Relaxed surfaces of PdAs2 (Pa-3)

Miller indices refer to the conventional cell with roughly a = 6.0 Å. A slab's termination, or an adsorbate's site, needn't be the most stable one. Unless it was free, the lattice is the bulk crystal's, which may come from another functional.

A (100) slab with C added as an adsorbate (As16CPd8), relaxed in RPBE with the first 16 atoms held:
25
Lattice="6.1216 0 0 0 6.1216 0 0 0 24.8856" pbc="T T F"
As 2.246 2.051 6.053
As 0.814 5.111 6.053
Pd 0.015 2.903 6.804
Pd 3.046 5.964 6.804
As 5.429 0.558 7.234
As 3.753 3.619 7.234
As 2.316 0.943 8.956
As 0.745 4.003 8.956
Pd 6.091 0.183 9.676
Pd 3.092 3.243 9.676
As 5.43 2.545 10.342
As 3.753 5.606 10.342
As 2.369 2.545 12.043
As 0.692 5.606 12.043
Pd 3.03 0.183 12.71
Pd 0.031 3.243 12.71
As 3.807 3.985 13.346
As 5.386 0.904 13.422
As 0.732 3.823 15.099
As 2.481 0.622 15.283
Pd 3.183 3.276 15.653
Pd 5.883 6.067 15.741
C 3.747 5.389 15.998
As 5.415 2.432 16.521
As 4.561 4.763 17.593

A (100) slab with C added as an adsorbate (As16CPd8), relaxed in RPBE with the first 16 atoms held:
25
Lattice="6.1216 0 0 0 6.1216 0 0 0 24.8856" pbc="T T F"
As 2.246 2.051 6.053
As 0.814 5.111 6.053
Pd 0.015 2.903 6.804
Pd 3.046 5.964 6.804
As 5.429 0.558 7.234
As 3.753 3.619 7.234
As 2.316 0.943 8.956
As 0.745 4.003 8.956
Pd 6.091 0.183 9.676
Pd 3.092 3.243 9.676
As 5.43 2.545 10.342
As 3.753 5.606 10.342
As 2.369 2.545 12.043
As 0.692 5.606 12.043
Pd 3.03 0.183 12.71
Pd 0.031 3.243 12.71
As 5.39 0.933 13.355
As 3.752 4 13.476
As 2.311 0.884 15.062
As 0.541 3.667 15.207
Pd 6.033 6.104 15.636
Pd 2.957 3.275 15.747
C 3.846 0.477 16.23
As 4.982 2.001 16.844
As 4.25 4.976 17.131

A (100) slab with CH3 added as an adsorbate (As16CH3Pd8), relaxed in RPBE with the first 16 atoms held:
28
Lattice="6.1216 0 0 0 6.1216 0 0 0 24.8856" pbc="T T F"
As 2.246 2.051 6.053
As 0.814 5.111 6.053
Pd 0.015 2.903 6.804
Pd 3.046 5.964 6.804
As 5.429 0.558 7.234
As 3.753 3.619 7.234
As 2.316 0.943 8.956
As 0.745 4.003 8.956
Pd 6.091 0.183 9.676
Pd 3.092 3.243 9.676
As 5.43 2.545 10.342
As 3.753 5.606 10.342
As 2.369 2.545 12.043
As 0.692 5.606 12.043
Pd 3.03 0.183 12.71
Pd 0.031 3.243 12.71
As 5.386 0.915 13.385
As 3.796 4.003 13.403
As 0.757 3.831 15.111
As 2.394 0.739 15.169
Pd 0.003 0.018 15.651
Pd 3.102 3.113 15.669
As 5.38 2.287 16.347
As 3.867 5.344 16.438
C 5.796 2.512 18.295
H 0.716 2.224 18.475
H 5.63 3.558 18.581
H 5.121 1.854 18.855
